Relaxed surfaces of V6Cr5Co (Immm)

Miller indices refer to the conventional cell with roughly a = 4.1 Å, b = 5.8 Å, c = 12.3 Å. A slab's termination, or an adsorbate's site, needn't be the most stable one. Unless it was free, the lattice is the bulk crystal's, which may come from another functional.

A (001) slab (2 Co, 10 Cr and 12 V atoms, net moment 5.8 μB), relaxed in r2SCAN+rVV10 with the first 8 atoms held:
24
Lattice="4.1198 0 0 0 5.8286 0 0 0 24.8401" pbc="T T F"
Cr 2.06 0 11.407
V 0 1.443 11.407
Co 2.06 2.914 11.407
V 0 4.385 11.407
Cr 0 2.914 13.433
Cr 0 0 13.457
V 2.06 1.451 13.464
V 2.06 4.378 13.464
V 0 1.471 7.233
V 0 4.357 7.233
Cr 2.06 0 7.286
Cr 2.06 2.914 7.308
Cr 0 0 9.336
V 2.06 1.453 9.364
Cr 0 2.914 9.356
V 2.06 4.376 9.364
Cr 2.06 0 15.537
V 0 1.463 15.517
V 0 4.365 15.517
Cr 2.06 2.914 15.562
Co 0 0 17.387
V 2.06 1.437 17.624
Cr 0 2.914 17.607
V 2.06 4.391 17.624

A (100) slab (5 Co, 25 Cr and 30 V atoms, net moment 17.3 μB), relaxed in r2SCAN+rVV10:
60
Lattice="5.8286 0 0 0 12.3061 0 0 0 22.7996" pbc="T T F"
V 1.446 0 7.19
V 4.382 0 7.19
V 1.454 4.137 7.214
V 4.375 4.137 7.214
V 1.454 8.169 7.214
V 4.375 8.169 7.214
Cr 2.914 2.044 7.25
Cr 0 2.066 7.267
Cr 2.914 6.153 7.258
Cr 0 10.24 7.267
Cr 2.914 10.262 7.25
Co 0 6.153 7.481
Cr 0 0 9.294
Co 2.914 0 9.337
V 1.459 2.048 9.333
V 4.37 2.048 9.333
Cr 0 4.1 9.329
Cr 2.914 4.095 9.304
V 1.469 6.153 9.344
V 4.36 6.153 9.344
Cr 0 8.206 9.329
Cr 2.914 8.211 9.304
V 1.459 10.258 9.333
V 4.37 10.258 9.333
V 1.45 0 11.4
V 4.378 0 11.4
Cr 0 2.036 11.4
Cr 2.914 2.038 11.4
V 1.463 4.1 11.4
V 4.366 4.1 11.4
Co 0 6.153 11.4
Cr 2.914 6.153 11.4
V 1.463 8.206 11.4
V 4.366 8.206 11.4
Cr 0 10.27 11.4
Cr 2.914 10.268 11.4
Cr 0 0 13.505
Co 2.914 0 13.463
V 1.459 2.048 13.467
V 4.37 2.048 13.467
Cr 0 4.1 13.47
Cr 2.914 4.095 13.496
V 1.469 6.153 13.455
V 4.36 6.153 13.455
Cr 0 8.206 13.47
Cr 2.914 8.211 13.496
V 1.459 10.258 13.467
V 4.37 10.258 13.467
Co 0 6.153 15.319
Cr 2.914 2.044 15.55
Cr 0 2.066 15.532
Cr 2.914 6.153 15.542
Cr 0 10.24 15.532
Cr 2.914 10.262 15.55
V 1.446 0 15.61
V 4.382 0 15.61
V 1.454 4.137 15.586
V 4.375 4.137 15.586
V 1.454 8.169 15.586
V 4.375 8.169 15.586

A (123) slab (5 Co, 25 Cr and 30 V atoms, net moment 15.5 μB), relaxed in r2SCAN+rVV10:
60
Lattice="7.1131 0 0 0.0019 10.0928 0 0 0 22.8174" pbc="T T F"
V 4.138 0.801 7.223
V 1.806 2.457 7.224
V 6.545 4.203 7.207
V 4.125 5.872 7.209
V 1.773 7.589 7.237
V 6.563 9.291 7.23
Cr 6.566 1.671 7.276
Cr 4.152 3.317 7.281
Cr 1.784 5.019 7.267
Cr 6.518 6.739 7.281
Cr 4.127 8.42 7.268
Co 1.794 10.078 7.486
Cr 5.339 -0.001 9.317
Cr 2.956 1.696 9.33
V 5.343 2.518 9.349
Co 0.605 3.359 9.344
V 2.964 4.202 9.347
Cr 5.361 5.04 9.319
V 0.601 5.875 9.34
Cr 2.956 6.713 9.317
V 5.338 7.566 9.338
Cr 0.582 8.388 9.338
V 0.592 0.835 9.36
V 2.963 9.247 9.358
V 4.147 0.839 11.396
Cr 6.517 1.682 11.409
V 1.773 2.524 11.422
Cr 4.15 3.37 11.408
V 6.511 4.2 11.419
Cr 1.752 5.057 11.405
V 4.139 5.884 11.407
Co 6.517 6.728 11.409
V 1.782 7.573 11.41
Cr 4.17 8.4 11.413
V 6.524 9.256 11.398
Cr 1.772 10.086 11.41
Co 5.315 0.004 13.473
V 0.577 0.845 13.468
Cr 2.964 1.667 13.488
V 5.328 2.529 13.457
Cr 0.581 3.364 13.5
V 2.959 4.21 13.46
Cr 5.34 5.068 13.479
V 0.584 5.89 13.479
Cr 2.966 6.744 13.5
V 5.321 7.582 13.477
Cr 0.561 8.417 13.498
V 2.957 9.254 13.47
Co 4.128 3.378 15.331
Cr 1.768 0.046 15.536
Cr 6.467 1.692 15.542
Cr 1.795 5.036 15.549
Cr 6.517 6.717 15.536
V 4.114 0.906 15.594
V 1.782 2.563 15.594
V 6.472 4.166 15.587
V 4.149 5.868 15.58
V 1.797 7.584 15.609
Cr 4.138 8.437 15.551
V 6.49 9.254 15.61

A (011) slab (2 Co, 10 Cr and 12 V atoms, net moment 4.8 μB), relaxed in r2SCAN+rVV10 with the first 10 atoms held:
24
Lattice="4.1198 0 0 2.0599 6.8083 0 0 0 24.6704" pbc="T T F"
Cr 2.06 2.495 10.356
V 2.06 4.974 10.787
Cr 4.12 0.642 11.234
V 4.12 3.113 11.66
Cr 4.12 5.573 12.123
V 2.06 1.257 12.548
Co 2.06 3.742 12.99
V 2.06 6.227 13.432
Cr 4.12 1.911 13.857
V 4.12 4.372 14.319
V 4.12 5.501 7.313
Co 2.06 1.124 7.974
V 2.06 3.678 8.107
Cr 2.06 6.19 8.549
V 4.12 1.884 8.99
Cr 4.12 4.338 9.428
V 2.06 0.014 9.937
Cr 2.06 0.013 14.802
V 2.06 2.504 15.17
Cr 2.06 4.96 15.655
V 4.12 0.594 16.111
Cr 4.12 3.097 16.486
V 4.12 5.613 16.956
Cr 2.06 1.422 17.461

A (101) slab (3 Co, 15 Cr and 18 V atoms, net moment 9.1 μB), relaxed in r2SCAN+rVV10 with the first 12 atoms held:
36
Lattice="5.8286 0 0 -2.9143 6.4887 0 0 0 25.6273" pbc="T T F"
V -1.464 6.477 11.187
V 1.464 6.477 11.187
Cr 2.914 1.929 11.836
Cr 0 1.952 11.844
V -1.471 3.873 12.487
V 1.471 3.873 12.487
Cr 0 5.794 13.13
Cr 2.914 5.817 13.138
V 1.464 1.269 13.788
V 4.365 1.269 13.788
Co 0 3.219 14.441
Cr 2.914 3.219 14.441
V 1.458 1.065 7.271
V 4.371 1.065 7.271
Cr 0 3.188 7.83
Cr 2.914 3.188 7.852
V -1.489 5.232 8.529
V 1.489 5.232 8.529
Cr 2.914 0.618 9.214
Cr 0 0.657 9.215
V 1.46 2.598 9.858
V 4.368 2.598 9.858
Co 0 4.54 10.531
Cr 2.914 4.534 10.492
V -1.455 5.174 15.111
V 1.455 5.174 15.111
Cr 0 0.627 15.752
Cr 2.914 0.614 15.81
V 1.473 2.571 16.388
V 4.356 2.571 16.388
Cr 2.914 4.566 17.059
Cr 0 4.511 17.162
V -1.45 6.478 17.799
V 1.45 6.478 17.799
Co 0 1.927 18.1
Cr 2.914 2.062 18.447

A (013) slab (8 Co, 40 Cr and 48 V atoms, net moment 23.2 μB), relaxed in r2SCAN+rVV10:
96
Lattice="8.2396 0 0 2.0599 10.691 0 0 0 28.0191" pbc="T T F"
Cr 4.025 5.979 7.225
Cr 8.333 5.968 7.223
Cr 6.18 9.595 7.273
V 4.136 3.459 8.149
V 6.18 7.155 8.103
V 2.058 7.422 8.11
V 8.227 3.444 8.195
V 1.928 0.129 8.261
V 6.312 0.134 8.262
Cr 2.058 4.822 8.905
Cr 6.183 4.799 8.924
Cr 4.146 8.372 8.977
Cr 8.212 8.373 8.978
Co 4.118 1.181 9.086
Co 8.24 1.23 9.213
V 2.059 2.448 9.756
V 6.182 2.447 9.763
V 4.101 5.969 9.774
V 8.258 5.973 9.775
V 2.059 9.541 9.783
V 6.18 9.556 9.797
Cr 2.062 0.05 10.624
Cr 6.178 0.052 10.625
Cr 4.117 3.617 10.586
Cr 8.243 3.63 10.608
Cr 6.18 7.146 10.634
Cr 2.06 7.167 10.624
V 8.239 1.246 11.542
V 4.12 1.255 11.494
V 2.061 4.785 11.467
V 6.179 4.785 11.469
V 4.11 8.365 11.493
V 8.25 8.366 11.494
Cr 2.063 2.437 12.311
Cr 6.177 2.44 12.313
Co 4.115 5.987 12.318
Co 8.244 5.99 12.321
Cr 2.06 9.55 12.334
Cr 6.18 9.551 12.331
V 2.062 0.056 13.173
V 6.177 0.056 13.175
V 4.12 3.609 13.171
V 8.24 3.612 13.176
V 2.059 7.192 13.179
V 6.18 7.194 13.178
Cr 4.121 1.235 14.036
Cr 8.239 1.237 14.04
Cr 2.061 4.822 13.979
Cr 6.179 4.824 13.983
Cr 4.119 8.374 14.009
Cr 8.24 8.376 14.01
V 2.06 2.447 14.843
V 6.18 2.45 14.848
V 4.123 6.003 14.844
V 8.237 6.002 14.846
V 2.06 9.558 14.84
V 6.179 9.556 14.841
Co 2.055 0.068 15.698
Co 6.185 0.072 15.701
Cr 4.123 3.618 15.706
Cr 8.237 3.621 15.708
Cr 2.06 7.2 15.685
Cr 6.18 7.199 15.689
V 2.06 4.813 16.477
V 6.179 4.804 16.526
V 4.11 8.384 16.525
V 8.25 8.385 16.526
V 4.121 1.273 16.55
V 8.238 1.274 16.552
Cr 2.056 2.428 17.411
Cr 6.183 2.442 17.433
Cr 4.122 6.007 17.394
Cr 8.238 6.009 17.395
Cr 2.06 9.582 17.395
Cr 6.18 9.604 17.385
V 2.041 0.086 18.244
V 6.199 0.09 18.245
V 2.06 7.209 18.236
V 6.18 7.194 18.222
V 4.117 3.612 18.256
V 8.241 3.611 18.263
Co 2.059 4.829 18.806
Co 6.181 4.878 18.933
Cr 4.147 8.377 19.041
Cr 8.214 8.378 19.042
Cr 8.241 1.237 19.114
Cr 4.117 1.26 19.095
V 2.072 2.615 19.824
V 3.988 5.924 19.757
V 8.372 5.929 19.758
V 6.164 2.599 19.87
V 2.062 9.328 19.909
V 6.179 9.595 19.916
Cr 6.179 7.155 20.746
Cr 1.967 0.09 20.796
Cr 6.274 0.08 20.794

A (110) slab (8 Co, 40 Cr and 48 V atoms, net moment 25.7 μB), relaxed in r2SCAN+rVV10 with the first 30 atoms held:
96
Lattice="7.1131 0 0 -0.0491 12.3484 0 0 0 28.017" pbc="T T F"
Co 6.516 1.03 12.326
Cr 2.952 3.089 12.326
Cr 6.498 5.146 12.326
Co 2.935 7.204 12.326
Cr 6.484 9.263 12.326
Cr 2.917 11.32 12.326
V 4.137 1.032 13.171
V 0.582 3.096 13.171
V 4.134 5.137 13.159
V 0.556 7.206 13.171
V 4.114 9.27 13.171
V 0.553 11.311 13.159
Cr 1.752 1.018 14.009
Cr 5.322 3.089 14.009
Cr 1.779 5.159 14.009
Cr 5.284 7.192 14.009
Cr 1.741 9.263 14.009
Cr 5.311 11.334 14.009
V 2.948 3.082 14.846
V 6.506 5.145 14.846
V 6.48 9.256 14.846
V 2.925 11.319 14.846
V 6.509 1.041 14.858
V 2.928 7.215 14.858
Cr 4.145 1.032 15.691
Cr 0.578 3.089 15.691
Co 4.128 5.147 15.691
Cr 0.564 7.206 15.691
Cr 4.11 9.263 15.691
Co 0.547 11.322 15.691
Cr 2.934 11.325 7.243
Cr 2.925 3.048 7.292
Cr 6.506 9.28 7.266
V 4.004 9.114 8.146
V 4.362 1.063 8.172
V 0.41 3.066 8.171
V 4.243 5.223 8.186
V 0.649 7.113 8.172
V 0.473 11.463 8.172
Cr 1.808 1.046 8.954
Cr 1.782 5.109 8.981
Cr 5.338 7.226 9.005
Co 1.7 9.299 9.009
Cr 5.265 11.283 8.976
Co 5.285 3.119 9.116
V 2.942 7.167 9.736
V 6.535 1.027 9.756
V 2.947 3.088 9.791
V 6.515 5.164 9.759
V 6.486 9.264 9.787
V 2.914 11.327 9.779
Cr 4.171 1.03 10.618
Cr 0.559 3.068 10.607
Cr 4.13 5.17 10.615
Cr 0.6 7.201 10.599
Cr 4.079 9.237 10.609
Cr 0.534 11.344 10.605
V 1.771 1.028 11.477
V 5.32 3.104 11.504
V 1.753 5.144 11.476
V 5.312 7.196 11.487
V 1.735 9.266 11.477
V 5.291 11.319 11.484
V 1.77 1.038 16.53
V 5.326 3.08 16.525
V 1.748 5.145 16.529
V 5.313 7.207 16.542
V 1.745 9.257 16.53
V 5.286 11.332 16.542
Cr 6.498 1.034 17.417
Cr 2.953 3.089 17.397
Cr 6.481 5.148 17.403
Cr 2.931 7.208 17.404
Cr 6.506 9.268 17.412
Cr 2.921 11.332 17.407
V 0.585 3.091 18.249
V 4.125 5.15 18.247
V 0.534 7.164 18.225
V 4.132 9.263 18.238
V 0.535 11.33 18.248
V 4.14 1.026 18.259
Co 5.291 3.135 18.928
Cr 1.735 1.017 19.005
Cr 1.78 5.118 19.005
Co 1.782 9.324 18.977
Cr 5.272 7.182 19.074
Cr 5.321 11.3 19.083
V 2.939 2.954 19.824
V 6.617 5.1 19.835
V 2.716 7.232 19.849
V 2.974 11.422 19.842
V 6.438 1.17 19.852
V 6.626 9.086 19.876
Cr 4.123 5.198 20.754
Cr 4.131 9.231 20.769
Cr 0.507 11.296 20.772

A (103) slab (4 Co, 20 Cr and 24 V atoms, net moment 10.6 μB), relaxed in r2SCAN+rVV10 with the first 24 atoms held:
48
Lattice="5.8286 0 0 -2.9143 8.7206 0 0 0 24.7555" pbc="T T F"
Co 0 1.422 10.205
Cr 2.914 1.422 10.205
Cr 0 4.311 10.187
Cr 2.914 4.328 10.204
Cr 0 7.236 10.205
Cr 2.914 7.253 10.222
V 1.464 2.873 11.662
V 4.365 2.873 11.662
V -1.451 5.772 11.654
V 1.451 5.772 11.654
V -1.443 8.683 11.658
V 1.443 8.683 11.658
Cr 0 1.392 13.094
Cr 2.914 1.409 13.111
Cr 0 4.317 13.112
Cr 2.914 4.334 13.129
Cr 0 7.223 13.111
Co 2.914 7.223 13.111
V 1.451 2.853 14.561
V 4.378 2.853 14.561
V -1.443 5.763 14.565
V 1.443 5.763 14.565
V -1.451 8.674 14.569
V 1.451 8.674 14.569
Cr 0 1.453 7.119
Cr 2.914 1.396 7.25
Cr 2.914 4.339 7.166
Cr 0 7.208 7.214
Cr 2.914 7.271 7.248
Co 0 4.328 7.474
V 1.457 2.874 8.723
V 4.371 2.874 8.723
V -1.456 5.778 8.741
V 1.456 5.778 8.741
V -1.461 8.7 8.742
V 1.461 8.7 8.742
Cr 0 4.303 16.045
Co 2.914 4.316 16.005
Cr 0 7.215 16.04
Cr 2.914 7.204 16.026
Cr 0 1.401 16.054
Cr 2.914 1.415 16.056
V -1.361 5.791 17.429
V 1.361 5.791 17.429
V 1.5 2.812 17.46
V 4.329 2.812 17.46
V -1.572 8.656 17.485
V 1.572 8.656 17.485

A (112) slab (8 Co, 40 Cr and 48 V atoms, net moment 24.3 μB), relaxed in r2SCAN+rVV10:
96
Lattice="7.1376 0 0 -2.3817 14.0254 0 0 0 26.3673" pbc="T T F"
Cr -0.352 8.052 7.244
V 0.926 5.692 7.513
V -0.178 12.82 7.566
Cr 2.413 3.481 7.726
Cr 1.18 10.486 7.772
V 3.607 1.242 8.031
V 2.367 8.265 7.954
Cr 3.548 6.084 8.138
Cr 2.342 13.066 8.207
V 4.894 3.827 8.413
V 3.672 10.84 8.431
Co 5.891 1.591 8.913
Co 4.698 8.623 8.898
V 4.739 13.456 8.941
V 5.908 6.413 8.976
Cr -1.183 11.227 9.227
Cr 0.024 4.185 9.252
V 1.176 1.939 9.366
V -0.032 9.023 9.507
Cr 1.153 6.836 9.652
Cr -0.01 13.838 9.722
V 2.382 4.622 9.94
V 1.196 11.638 9.981
Cr 3.544 2.425 10.175
Cr 2.358 9.446 10.184
V 4.767 0.22 10.484
V 3.549 7.239 10.458
Cr 4.757 5.023 10.667
Cr 3.575 12.038 10.689
V 5.951 2.83 10.953
V 4.734 9.851 10.98
Cr 0.023 0.637 11.203
Cr -1.181 7.648 11.226
V -0.008 5.444 11.458
V -1.209 12.448 11.473
Co 1.189 3.218 11.696
Co -0.002 10.231 11.732
V 2.379 1.027 11.945
V 1.193 8.03 11.957
Cr 2.372 5.812 12.167
Cr 1.182 12.82 12.206
V 3.581 3.628 12.42
V 2.384 10.639 12.455
Cr 4.754 1.432 12.677
Cr 3.555 8.447 12.68
V 4.752 6.239 12.918
V 3.564 13.25 12.935
Cr 5.946 4.035 13.173
Cr 4.753 11.047 13.194
V -0.002 1.833 13.432
V -1.191 8.843 13.45
Cr 0.007 6.636 13.688
Cr -1.193 13.651 13.691
V 1.178 4.443 13.912
V -0.019 11.454 13.947
Cr 2.379 2.263 14.161
Cr 1.19 9.271 14.2
V 3.564 0.03 14.422
V 2.368 7.052 14.411
Co 3.563 4.851 14.636
Co 2.372 11.864 14.671
V 4.77 2.634 14.895
V 3.57 9.639 14.909
Cr 4.742 7.434 15.141
Cr 5.92 0.42 15.164
V 5.965 5.232 15.388
V 4.748 12.253 15.415
Cr -0.014 3.044 15.678
Cr -1.196 10.059 15.7
V 1.177 0.837 15.884
V 0.013 7.843 15.909
Cr 1.204 5.636 16.184
Cr 0.017 12.658 16.193
V 2.366 3.445 16.386
V 1.18 10.46 16.427
Cr 3.571 1.244 16.645
Cr 2.408 8.247 16.715
V 3.593 6.06 16.86
V 2.385 13.143 17.002
Cr 4.744 3.856 17.14
Cr 3.537 10.897 17.115
V 5.96 1.627 17.426
V 4.791 8.669 17.391
Co 6.001 6.459 17.469
Co 4.808 13.491 17.454
V -0.11 4.242 17.936
V -1.332 11.256 17.954
Cr 1.219 2.016 18.161
Cr 0.013 8.998 18.229
V -0.046 13.84 18.337
V 1.194 6.818 18.413
Cr 2.382 4.597 18.596
Cr 1.149 11.602 18.642
V 3.739 2.262 18.802
V 2.635 9.39 18.855
Cr 3.914 7.03 19.123

A (121) slab (5 Co, 25 Cr and 30 V atoms, net moment 15.3 μB), relaxed in r2SCAN+rVV10:
60
Lattice="7.1131 0 0 -2.3389 8.8922 0 0 0 25.4705" pbc="T T F"
V 3.148 1.269 7.281
Cr 4.199 3.551 7.299
V 5.427 5.759 7.327
Cr -0.574 7.946 7.293
Cr 0.608 1.617 7.937
V 4.066 8.228 7.946
V 1.761 3.878 7.982
Co 3.043 6.01 8.242
V 5.354 1.86 8.831
Cr -0.577 4.13 8.843
V 0.647 6.32 8.804
Cr 1.832 8.549 8.853
V 1.754 0 9.593
Cr 2.959 2.216 9.552
V 4.162 4.441 9.623
Cr -1.759 6.689 9.574
Co 6.514 0.308 10.378
V 0.597 2.545 10.361
Cr 1.776 4.742 10.382
V 2.981 6.987 10.412
V 4.132 0.638 11.193
Cr 5.362 2.838 11.179
V -0.577 5.089 11.176
Cr 0.611 7.298 11.174
Cr 1.748 0.969 11.932
V 2.971 3.174 11.949
Cr 4.163 5.398 11.95
V -1.754 7.616 11.971
V 6.511 1.266 12.738
Co 0.596 3.496 12.735
V 1.793 5.727 12.733
Cr 2.983 7.942 12.735
Cr 4.141 1.594 13.521
V 5.334 3.819 13.522
Cr -0.557 6.023 13.538
V 0.606 8.269 13.499
V 1.769 1.903 14.294
Cr 2.942 4.154 14.291
V 4.172 6.355 14.278
Cr -1.759 8.587 14.297
V 5.324 0.006 15.058
Cr -0.585 2.251 15.089
V 0.594 4.448 15.109
Co 1.791 6.685 15.092
V 4.143 2.552 15.847
Cr 2.95 0.303 15.897
Cr 5.346 4.777 15.918
V -0.563 6.992 15.877
Cr 1.769 2.862 16.627
V 2.95 5.132 16.64
Cr 4.134 7.336 16.618
V 0.544 0.673 16.666
Co 5.261 0.983 17.229
V -0.57 3.115 17.489
Cr 0.583 5.375 17.533
V 1.899 7.656 17.524
V 2.877 1.233 18.143
Cr 4.105 3.441 18.172
V 5.156 5.724 18.189
Cr -0.573 7.938 18.178

A (114) slab (5 Co, 25 Cr and 30 V atoms, net moment 13.6 μB), relaxed in r2SCAN+rVV10 with the first 22 atoms held:
60
Lattice="7.1376 0 0 1.1871 9.1177 0 0 0 25.7345" pbc="T T F"
Cr 7.139 0.428 10.868
V 4.764 6.293 11.056
Cr 1.191 3.053 11.246
V 5.959 8.919 11.441
Cr 2.38 5.696 11.643
V 5.955 2.434 11.821
Co 3.569 8.305 12.003
V 7.133 5.058 12.186
Cr 3.571 1.796 12.363
V 1.179 7.69 12.566
Cr 4.76 4.439 12.761
V 1.187 1.198 12.951
Cr 5.949 7.063 13.139
V 2.386 3.811 13.326
Cr 5.95 0.57 13.516
V 3.581 6.437 13.712
Cr 7.139 3.213 13.914
V 4.764 9.069 14.091
Co 1.191 5.822 14.274
V 4.755 2.575 14.456
Cr 2.38 8.431 14.634
V 5.938 5.207 14.836
V 3.857 7.407 7.288
V 3.741 0.917 7.675
Co 7.2 4.205 7.695
Cr 1.243 6.701 7.736
V 4.786 3.583 7.963
Cr 1.215 0.26 8.144
V 5.938 6.183 8.387
Cr 2.385 2.907 8.514
V 7.09 8.769 8.743
Cr 3.591 5.552 8.948
V 7.07 2.254 9.134
Cr 4.753 8.198 9.354
V 1.177 4.897 9.558
Co 4.734 1.661 9.79
V 2.373 7.537 9.893
Cr 5.907 4.253 10.091
V 2.358 1.061 10.287
Cr 7.132 6.919 10.458
V 3.563 3.672 10.67
Cr 2.372 1.956 15.067
V 7.135 7.82 15.224
Cr 3.573 4.584 15.453
V 7.146 1.33 15.597
Cr 4.776 7.203 15.847
V 1.167 3.949 15.975
Cr 4.79 0.727 16.194
V 2.396 6.588 16.36
Co 5.947 3.329 16.476
V 2.444 0.156 16.794
Cr 7.136 5.936 16.983
V 3.563 2.696 17.14
Cr 1.192 8.624 17.336
V 4.813 5.275 17.555
Cr 1.119 2.151 17.761
V 5.941 7.973 17.902
Cr 2.36 4.735 18.086
V 5.758 1.524 18.186
Cr 3.439 7.377 18.5
